Relaxed structures: P6/mmm MgB2(10-11) on F-43m ZnS(110)

6 cells of MgB2(10-11) on 4 of ZnS(110), with [2-1-1-3] along [1-1-1]; the film is strained by +1.1% and −0.1% in the plane and −0.1% along its normal. The learned potential PET-MAD placed the film on the substrate, for up to three pairs of terminations. DFT then relaxed up to 6 Å on each side of the interface, with the rest of the substrate held and the rest of the film rigid, and the same atoms of each slab alone.

The interface (72 B, 36 Mg, 40 S and 40 Zn atoms), relaxed in r2SCAN+rVV10:
188
Lattice="7.595 5.3705 0 -7.595 5.3705 0 0 0 43.2" pbc="T T F"
S -3.799 4.121 6.559
S -0.002 4.121 6.559
S 3.796 4.121 6.559
S -0.002 9.491 6.559
Zn -1.902 3.067 7.125
Zn 1.896 3.067 7.125
Zn -1.902 8.438 7.125
Zn 1.896 8.438 7.125
Zn -3.796 5.366 8.499
Zn 0.002 5.366 8.499
Zn 3.799 5.366 8.499
Zn 0.002 10.737 8.499
S -1.898 1.343 8.601
S 1.9 1.343 8.601
S -1.898 6.714 8.601
S 1.9 6.714 8.601
Zn -1.898 2.696 10.507
Zn 1.9 2.696 10.507
S -3.796 4.047 10.458
S 0.001 4.047 10.458
S 3.799 4.047 10.458
Zn -1.898 8.066 10.507
Zn 1.9 8.066 10.507
S 0.001 9.418 10.458
Zn 0 0 12.378
S -1.899 1.343 12.378
S 1.899 1.343 12.378
Zn -3.798 5.37 12.378
Zn 0 5.37 12.378
Zn 3.798 5.371 12.378
S -1.899 6.713 12.378
S 1.899 6.713 12.378
Zn -1.899 2.685 14.277
Zn 1.899 2.685 14.277
S -3.798 4.028 14.277
S 0 4.028 14.277
S 3.798 4.028 14.277
Zn -1.899 8.056 14.277
Zn 1.899 8.056 14.277
S 0 9.398 14.277
Zn 0 0 16.175
S -1.899 1.343 16.175
S 1.899 1.343 16.175
Zn -3.798 5.37 16.175
Zn 0 5.37 16.175
Zn 3.798 5.371 16.175
S -1.899 6.713 16.175
S 1.899 6.713 16.175
Zn -1.899 2.685 18.074
Zn 1.899 2.685 18.074
S -3.798 4.028 18.074
S 0 4.028 18.074
S 3.798 4.028 18.074
Zn -1.899 8.056 18.074
Zn 1.899 8.056 18.074
S 0 9.398 18.074
Zn 0.04 5.441 19.918
S -1.923 6.648 19.877
S 5.693 6.683 19.92
S 1.886 1.354 20.006
Zn -3.854 5.325 20.02
Zn 3.767 5.38 19.962
S 1.922 6.774 20.049
Zn 0.022 10.72 20.015
Zn -1.913 2.781 21.693
Zn -1.843 8.068 21.659
S 3.814 3.965 21.791
S -0.005 4.09 21.791
Zn 1.851 2.721 21.892
S 0.079 9.345 21.922
S -3.856 4.083 22.009
Zn 1.958 7.912 22.135
S -1.85 1.492 23.537
S -1.869 6.872 23.559
Zn -0.564 4.951 23.819
Zn 4.256 5.076 23.763
S 1.545 1.496 23.903
Zn -3.888 5.584 23.864
Zn -0.268 10.505 23.89
S 2.104 6.294 23.993
B 1.668 2.441 25.655
B 5.137 5.108 25.743
B 2.742 7.039 25.697
B -0.917 4.312 25.828
Mg -2.223 7.998 25.803
B 0.292 8.897 25.819
Mg -1.008 1.781 25.925
B -3.539 5.954 25.913
Mg -3.432 3.552 25.975
Mg 2.897 4.403 26.044
Mg -5.832 5.344 26.051
Mg 0.38 6.302 26.055
B -0.852 10.014 26.139
B 0.566 3.661 26.199
B 1.756 8.29 26.306
B -1.994 5.462 26.41
B 4.237 6.449 26.378
B -4.476 7.29 26.433
B -0.094 0.185 27.764
B -2.69 1.946 27.777
B 3.697 2.833 27.823
B -5.213 3.748 27.825
B 1.163 4.642 27.798
B -1.345 6.442 27.836
Mg 1.294 2.138 28.154
Mg -1.248 3.907 28.187
Mg 5.063 4.83 28.168
Mg -3.77 5.715 28.237
Mg 2.545 6.631 28.168
Mg 0.008 8.419 28.196
B -1.113 1.461 28.435
B -3.64 3.26 28.481
B 2.718 4.141 28.472
B -6.178 5.051 28.473
B 0.193 5.925 28.472
B -2.337 7.732 28.474
B -0.464 2.332 29.9
B -3.008 4.134 29.919
B 3.313 5.045 29.919
B -5.548 5.928 29.917
B 0.796 6.822 29.923
B -1.72 8.622 29.918
Mg 3.476 2.56 30.268
Mg 0.942 4.339 30.264
Mg 7.269 5.253 30.256
Mg -1.582 6.135 30.277
Mg 4.744 7.041 30.253
Mg 2.209 8.828 30.266
B 1.094 1.875 30.617
B -1.437 3.665 30.617
B 4.892 4.56 30.617
B -3.969 5.455 30.617
B 2.36 6.35 30.617
B -0.172 8.14 30.617
B 1.714 2.75 32.028
B -0.818 4.54 32.028
B 5.511 5.435 32.028
B -3.349 6.33 32.028
B 2.98 7.226 32.028
B 0.448 9.016 32.028
Mg -0.669 2.071 32.356
Mg -3.2 3.862 32.356
Mg 3.129 4.757 32.356
Mg -5.732 5.652 32.356
Mg 0.597 6.547 32.356
Mg -1.935 8.337 32.356
B 0.76 4.087 32.719
B -1.772 5.877 32.719
B 4.557 6.772 32.719
B -4.304 7.667 32.719
B 2.025 8.562 32.719
B -0.506 10.353 32.719
B 0.107 0.482 34.151
B -2.424 2.272 34.151
B 3.905 3.167 34.151
B -4.956 4.062 34.151
B 1.373 4.957 34.151
B -1.158 6.747 34.151
Mg 1.518 2.48 34.387
Mg -1.014 4.27 34.387
Mg 5.315 5.165 34.387
Mg -3.546 6.06 34.387
Mg 2.784 6.955 34.387
Mg 0.252 8.745 34.387
B -0.887 1.758 34.833
B -3.419 3.548 34.833
B 2.91 4.443 34.833
B -5.951 5.338 34.833
B 0.378 6.233 34.833
B -2.153 8.024 34.833
B -0.271 2.634 36.414
B -2.803 4.424 36.414
B 3.526 5.319 36.414
B -5.334 6.214 36.414
B 0.995 7.109 36.414
B -1.537 8.899 36.414
Mg -0.134 0.143 36.606
Mg -2.666 1.933 36.606
Mg 3.663 2.829 36.606
Mg -5.198 3.724 36.606
Mg 1.131 4.619 36.606
Mg -1.4 6.409 36.606
B 1.249 2.097 36.738
B -1.283 3.887 36.738
B 5.046 4.782 36.738
B -3.814 5.677 36.738
B 2.515 6.572 36.738
B -0.017 8.362 36.738

The strained slab of P6/mmm MgB2(10-11) alone (72 B and 36 Mg atoms), relaxed in r2SCAN+rVV10:
108
Lattice="7.595 5.3705 0 -7.595 5.3705 0 0 0 24" pbc="T T F"
B 1.596 2.647 6.498
B -0.936 4.437 6.498
B 5.393 5.332 6.499
B -3.468 6.227 6.498
B 2.861 7.122 6.498
B 0.33 8.912 6.498
Mg -0.829 1.904 6.685
Mg -3.361 3.695 6.685
Mg 2.968 4.59 6.685
Mg -5.893 5.485 6.685
Mg 0.436 6.38 6.685
Mg -2.095 8.17 6.686
B 0.562 3.873 6.831
B -1.969 5.663 6.831
B 4.36 6.559 6.831
B -4.501 7.454 6.831
B 1.828 8.349 6.831
B -0.703 10.139 6.831
B -0.08 0.271 8.488
B -2.611 2.061 8.488
B 3.718 2.957 8.488
B -5.143 3.852 8.488
B 1.186 4.747 8.488
B -1.346 6.537 8.488
Mg 1.306 2.232 8.899
Mg -1.225 4.023 8.899
Mg 5.104 4.918 8.899
Mg -3.757 5.813 8.899
Mg 2.572 6.708 8.899
Mg 0.04 8.498 8.899
B -1.084 1.544 9.125
B -3.616 3.334 9.124
B 2.713 4.229 9.125
B -6.148 5.124 9.125
B 0.181 6.019 9.125
B -2.35 7.809 9.125
B -0.462 2.42 10.598
B -2.994 4.21 10.598
B 3.335 5.105 10.598
B -5.526 6 10.598
B 0.804 6.895 10.598
B -1.728 8.685 10.598
Mg 3.488 2.631 10.957
Mg 0.956 4.421 10.957
Mg 7.285 5.316 10.957
Mg -1.576 6.211 10.957
Mg 4.754 7.106 10.957
Mg 2.222 8.896 10.957
B 1.106 1.946 11.3
B -1.426 3.736 11.3
B 4.903 4.631 11.3
B -3.958 5.526 11.3
B 2.371 6.421 11.3
B -0.16 8.212 11.3
B 1.725 2.821 12.71
B -0.806 4.612 12.71
B 5.523 5.507 12.71
B -3.338 6.402 12.71
B 2.991 7.297 12.71
B 0.46 9.087 12.71
Mg -0.657 2.143 13.039
Mg -3.189 3.933 13.039
Mg 3.14 4.828 13.039
Mg -5.721 5.723 13.039
Mg 0.608 6.618 13.039
Mg -1.923 8.408 13.039
B 3.303 2.368 13.401
B 0.771 4.159 13.401
B 7.1 5.053 13.401
B -1.761 5.949 13.401
B 4.569 6.844 13.401
B 2.037 8.634 13.401
B 0.119 0.553 14.833
B -2.413 2.344 14.833
B 3.916 3.239 14.833
B -4.944 4.134 14.833
B 1.385 5.029 14.833
B -1.147 6.819 14.833
Mg 1.529 2.551 15.069
Mg -1.002 4.341 15.069
Mg 5.327 5.236 15.069
Mg -3.534 6.131 15.069
Mg 2.795 7.027 15.069
Mg 0.263 8.817 15.069
B -0.876 1.829 15.516
B -3.408 3.619 15.516
B 2.921 4.515 15.516
B -5.939 5.41 15.516
B 0.39 6.305 15.516
B -2.142 8.095 15.516
B -0.26 2.705 17.096
B -2.791 4.495 17.096
B 3.538 5.391 17.096
B -5.323 6.286 17.096
B 1.006 7.181 17.096
B -1.525 8.971 17.096
Mg -0.123 0.215 17.288
Mg -2.655 2.005 17.288
Mg 3.675 2.9 17.288
Mg -5.186 3.795 17.288
Mg 1.143 4.69 17.288
Mg -1.389 6.48 17.288
B 1.26 2.168 17.42
B -1.271 3.958 17.42
B 5.058 4.853 17.42
B -3.803 5.748 17.42
B 2.526 6.644 17.42
B -0.005 8.434 17.42
